Relaxed structures: Im-3m Na(110) on P-421c Pd4S(100)

9 cells of Na(110) on 4 of Pd4S(100), with [1-12] along [010]; the film is strained by +3.0% and +0.2% in the plane and −1.0% along its normal. The learned potential PET-MAD placed the film on the substrate, for up to three pairs of terminations. DFT then relaxed up to 6 Å on each side of the interface, with the rest of the substrate held and the rest of the film rigid, and the same atoms of each slab alone.

The interface (Na36Pd80S20), relaxed in r2SCAN+rVV10:
136
Lattice="10.2712 0 0 0 11.1986 0 0 0 35.84" pbc="T T F"
Pd 3.388 5.065 6.891
Pd 8.524 5.065 6.891
Pd 3.388 10.664 6.891
Pd 8.524 10.664 6.891
Pd 4.132 2.45 7.292
Pd 9.268 2.45 7.292
Pd 4.132 8.049 7.292
Pd 9.268 8.049 7.292
Pd 0.961 4.241 7.586
Pd 6.096 4.241 7.586
Pd 0.961 9.841 7.586
Pd 6.096 9.841 7.586
Pd 1.669 1.624 7.701
Pd 6.805 1.624 7.701
Pd 1.669 7.224 7.701
Pd 6.805 7.224 7.701
S 4.918 0.487 8.115
S 10.054 0.487 8.115
S 4.918 6.087 8.115
S 10.054 6.087 8.115
Pd 3.116 3.959 9.31
Pd 8.251 3.959 9.31
Pd 3.116 9.558 9.31
Pd 8.251 9.558 9.31
Pd 3.356 1.111 9.788
Pd 8.491 1.111 9.788
Pd 3.356 6.71 9.788
Pd 8.491 6.71 9.788
Pd 0.556 2.837 10.062
Pd 5.692 2.837 10.062
Pd 0.802 5.594 10.126
Pd 5.937 5.594 10.126
Pd 0.556 8.436 10.062
Pd 5.692 8.436 10.062
Pd 0.802 11.193 10.126
Pd 5.937 11.193 10.126
S 2.556 2.82 11.184
S 7.692 2.82 11.184
S 2.556 8.419 11.184
S 7.692 8.419 11.184
Pd 3.944 4.717 11.863
Pd 9.079 4.717 11.863
Pd 3.944 10.317 11.863
Pd 9.079 10.317 11.863
Pd 4.378 1.918 12.298
Pd 9.514 1.918 12.298
Pd 4.378 7.517 12.298
Pd 9.514 7.517 12.298
Pd 1.81 0.882 12.482
Pd 6.946 0.882 12.482
Pd 1.81 6.481 12.482
Pd 6.946 6.481 12.482
Pd 1.376 3.682 12.916
Pd 6.511 3.682 12.916
Pd 1.376 9.281 12.916
Pd 6.511 9.281 12.916
S -0.001 5.599 13.675
S 5.109 5.616 13.657
S 0.001 11.181 13.659
S 5.126 11.186 13.655
Pd 8.859 3.661 14.437
Pd 3.721 9.239 14.427
Pd 8.852 9.225 14.393
Pd 3.693 3.651 14.459
Pd 8.45 0.812 14.839
Pd 3.344 0.806 14.894
Pd 3.353 6.436 14.918
Pd 8.472 6.425 14.888
Pd 0.8 1.935 14.992
Pd 5.886 1.974 15.043
Pd 0.781 7.543 15.044
Pd 5.922 7.581 15.067
Pd 6.255 4.77 15.43
Pd 1.161 4.728 15.464
Pd 1.155 10.338 15.455
Pd 6.268 10.374 15.455
S 7.774 2.669 16.242
S 2.628 2.589 16.312
S 2.65 8.303 16.299
S 7.824 8.302 16.299
Pd 9.111 10.185 16.964
Pd 3.918 4.545 17.1
Pd 9.099 4.536 17.108
Pd 3.911 10.158 17.096
Pd 9.574 1.727 17.269
Pd 9.576 7.335 17.436
Pd 4.407 1.726 17.489
Pd 4.44 7.357 17.53
Pd 7.008 0.863 17.618
Pd 7.01 6.45 17.582
Pd 1.866 6.456 17.607
Pd 1.729 0.774 17.7
Pd 6.489 3.643 17.881
Pd 6.528 9.286 17.927
Pd 1.397 3.596 17.97
Pd 1.334 9.24 17.956
S 0.177 5.415 18.84
S 5.28 5.435 18.826
S 5.267 11.056 18.888
Na 8.487 10.633 19.688
Na 3.418 9.122 19.817
S 0.99 10.751 19.785
Na 8.02 4.967 19.905
Na 10.151 2.247 19.971
Na 2.855 5.15 20.026
Na 3.09 1.417 20.055
Na 6.261 2.099 20.204
Na 6.318 7.671 20.212
Na 0.072 7.889 20.151
Na 1.271 10.461 22.586
Na 4.981 0.091 23.032
Na 4.99 4.012 23.036
Na 8.323 1.633 23.226
Na 1.572 2.968 23.231
Na 1.447 6.61 23.248
Na 8.2 8.984 23.221
Na 8.377 5.34 23.286
Na 4.765 7.633 23.313
Na 10.014 0.303 26.046
Na 3.166 1.547 26.046
Na 6.59 2.791 26.046
Na 10.014 4.036 26.046
Na 3.166 5.28 26.046
Na 6.59 6.524 26.046
Na 10.014 7.768 26.046
Na 3.166 9.013 26.046
Na 6.59 10.257 26.046
Na 4.878 0.299 28.97
Na 8.302 1.543 28.97
Na 1.454 2.787 28.97
Na 4.878 4.032 28.97
Na 8.302 5.276 28.97
Na 1.454 6.52 28.97
Na 4.878 7.764 28.97
Na 8.302 9.009 28.97
Na 1.454 10.253 28.97

The strained slab of Im-3m Na(110) alone (Na36), relaxed in r2SCAN+rVV10:
36
Lattice="10.2712 0 0 0 11.1986 0 0 0 22.4" pbc="T T F"
Na 10.005 0.255 6.841
Na 3.155 1.508 6.84
Na 6.575 2.752 6.837
Na 10 3.993 6.829
Na 3.156 5.242 6.84
Na 6.582 6.491 6.838
Na 9.992 7.721 6.828
Na 3.155 8.971 6.828
Na 6.582 10.216 6.832
Na 4.881 0.277 9.722
Na 8.297 1.522 9.716
Na 1.45 2.778 9.724
Na 4.877 4.012 9.723
Na 8.299 5.25 9.714
Na 1.445 6.502 9.717
Na 4.872 7.741 9.718
Na 8.3 8.99 9.719
Na 1.46 10.233 9.713
Na 10.011 0.284 12.648
Na 3.163 1.529 12.648
Na 6.587 2.773 12.648
Na 10.011 4.017 12.648
Na 3.163 5.262 12.648
Na 6.587 6.506 12.648
Na 10.011 7.75 12.648
Na 3.163 8.995 12.648
Na 6.587 10.239 12.648
Na 4.875 0.281 15.572
Na 8.299 1.525 15.572
Na 1.451 2.769 15.572
Na 4.875 4.013 15.572
Na 8.299 5.258 15.572
Na 1.451 6.502 15.572
Na 4.875 7.746 15.572
Na 8.299 8.991 15.572
Na 1.451 10.235 15.572

The interface (Na36Pd80S20), relaxed in r2SCAN+rVV10:
136
Lattice="10.2712 0 0 0 11.1986 0 0 0 35.84" pbc="T T F"
S 2.715 3.042 6.742
S 7.85 3.042 6.742
S 2.715 8.642 6.742
S 7.85 8.642 6.742
Pd 3.873 4.874 7.622
Pd 9.008 4.874 7.622
Pd 3.873 10.473 7.622
Pd 9.008 10.473 7.622
Pd 4.485 2.087 7.841
Pd 9.62 2.087 7.841
Pd 4.485 7.686 7.841
Pd 9.62 7.686 7.841
Pd 1.921 1.226 8.02
Pd 7.057 1.226 8.02
Pd 1.921 6.825 8.02
Pd 7.057 6.825 8.02
Pd 1.306 4.008 8.293
Pd 6.442 4.008 8.293
Pd 1.306 9.607 8.293
Pd 6.442 9.607 8.293
S 0.151 0.277 9.159
S 5.287 0.277 9.159
S 0.151 5.876 9.159
S 5.287 5.876 9.159
Pd 3.543 3.659 9.995
Pd 8.679 3.659 9.995
Pd 3.543 9.258 9.995
Pd 8.679 9.258 9.995
Pd 3.391 0.851 10.427
Pd 8.527 0.851 10.427
Pd 3.391 6.45 10.427
Pd 8.527 6.45 10.427
Pd 0.799 2.11 10.58
Pd 5.934 2.11 10.58
Pd 0.799 7.71 10.58
Pd 5.934 7.71 10.58
Pd 1.077 4.847 11.011
Pd 6.212 4.847 11.011
Pd 1.077 10.447 11.011
Pd 6.212 10.447 11.011
S 2.591 2.806 11.853
S 7.726 2.806 11.853
S 2.591 8.405 11.853
S 7.726 8.405 11.853
Pd 3.944 4.717 12.543
Pd 9.079 4.717 12.543
Pd 3.944 10.317 12.543
Pd 9.079 10.317 12.543
Pd 4.378 1.918 12.977
Pd 9.514 1.918 12.977
Pd 4.378 7.517 12.977
Pd 9.514 7.517 12.977
Pd 1.81 0.882 13.161
Pd 6.946 0.882 13.161
Pd 1.81 6.481 13.161
Pd 6.946 6.481 13.161
Pd 1.332 3.728 13.59
Pd 6.505 3.696 13.578
Pd 1.332 9.328 13.58
Pd 6.485 9.314 13.576
S 10.27 0.013 14.27
S 5.133 5.524 14.311
S 10.266 5.608 14.289
S 5.128 11.144 14.33
Pd 3.464 3.13 15.258
Pd 8.524 8.567 15.323
Pd 3.423 8.74 15.291
Pd 8.338 0.181 15.446
Pd 8.549 2.98 15.377
Pd 8.309 5.76 15.447
Pd 3.171 5.923 15.441
Pd 3.166 0.31 15.463
Pd 5.947 1.673 15.648
Pd 0.769 1.798 15.636
Pd 5.874 7.313 15.586
Pd 0.787 7.406 15.613
Pd 5.934 4.382 16.184
Pd 0.7 4.566 16.238
Pd 5.964 10.027 16.242
Pd 0.661 10.15 16.215
S 2.206 2.909 17.194
S 7.239 8.226 17.289
S 2.138 8.555 17.275
S 7.356 2.655 17.353
Pd 4.143 1.777 17.713
Pd 9.261 7.151 17.723
Pd 4.105 7.393 17.713
Pd 3.642 4.647 17.792
Pd 8.524 10.005 17.832
Pd 3.689 10.211 17.828
Pd 9.262 1.444 17.856
Pd 8.613 4.494 17.917
Pd 1.62 0.753 18.07
Pd 6.473 6.197 18.116
Pd 1.573 6.405 18.101
Pd 6.526 0.65 18.269
Pd 0.691 3.499 18.776
Pd 0.621 9.316 18.824
Pd 5.912 3.575 18.878
Pd 5.937 9.117 18.988
Na 3.132 3.18 20.167
Na 4.644 6.029 20.229
Na 7.926 7.323 20.226
Na 2.93 8.619 20.197
Na 4.517 0.354 20.254
Na 8.224 2.942 20.328
Na 0.394 5.804 20.457
Na 7.972 10.663 20.485
Na 0.638 0.778 20.559
Na 5.81 8.973 22.775
Na 5.932 1.671 23.173
Na 6.13 5.216 23.209
Na 9.589 8.206 23.207
Na 2.512 2.906 23.443
Na 9.522 4.253 23.39
Na 2.638 6.58 23.392
Na 2.502 10.434 23.363
Na 9.312 0.633 23.599
Na 4.277 0.479 26.186
Na 0.854 1.724 26.186
Na 7.701 2.968 26.186
Na 4.277 4.212 26.186
Na 0.854 5.456 26.186
Na 7.701 6.701 26.186
Na 4.277 7.945 26.186
Na 0.854 9.189 26.186
Na 7.701 10.434 26.186
Na 9.413 0.483 29.111
Na 5.989 1.728 29.111
Na 2.566 2.972 29.111
Na 9.413 4.216 29.111
Na 5.989 5.46 29.111
Na 2.566 6.705 29.111
Na 9.413 7.949 29.111
Na 5.989 9.193 29.111
Na 2.566 10.438 29.111
